Relaxed crystal structures

Pd12Cu6Sn (R-3), relaxed in r2SCAN:
{"group": "R-3", "cell": {"a": 11.825, "c": 6.676}, "sites": [["Pd", "18f", 0.0128, 0.1421, 0.6628], ["Pd", "18f", 0.065, 0.5596, 0.6716], ["Cu", "18f", 0.0339, 0.2804, 0.3295], ["Sn", "3a", 0, 0, 0]]}

Pd6CuSn2 (C2/m), relaxed in r2SCAN:
{"group": "C2/m", "cell": {"a": 8.393, "b": 4.148, "c": 8.251, "beta": 101.53}, "sites": [["Cu", "2a", 0, 0, 0], ["Pd", "4i", 0.3419, 0, 0.096], ["Sn", "4i", 0.6782, 0, 0.2344], ["Pd", "4i", 0.0043, 0, 0.3212], ["Pd", "4i", 0.3383, 0, 0.4426]]}

Pd4SnAs (P21/m), relaxed in r2SCAN:
{"group": "P2_1/m", "cell": {"a": 6.315, "b": 4.091, "c": 7.764, "beta": 97.35}, "sites": [["Pd", "2e", 0.055, 0.25, 0.6577], ["Pd", "2e", 0.5203, 0.25, 0.8127], ["Pd", "2e", 0.1551, 0.25, 0.0668], ["Pd", "2e", 0.6363, 0.25, 0.4515], ["Sn", "2e", 0.7419, 0.25, 0.1297], ["As", "2e", 0.2318, 0.25, 0.3827]]}

Pd2Sn (Pnma), no spin, relaxed in r2SCAN:
{"group": "Pnma", "cell": {"a": 7.324, "b": 3.242, "c": 8.646}, "sites": [["Pd", "4c", 0.0577, 0.25, 0.1508], ["Pd", "4c", 0.1126, 0.25, 0.5997], ["Sn", "4c", 0.2487, 0.25, 0.8781]]}

HfPd9Sn2 (P4/mmm), relaxed in r2SCAN:
{"group": "P4/mmm", "cell": {"a": 3.996, "c": 11.982}, "sites": [["Hf", "1a", 0, 0, 0], ["Pd", "1c", 0.5, 0.5, 0], ["Pd", "2e", 0, 0.5, 0.5], ["Pd", "2h", 0.5, 0.5, 0.3327], ["Pd", "4i", 0, 0.5, 0.1633], ["Sn", "2g", 0, 0, 0.3333]]}
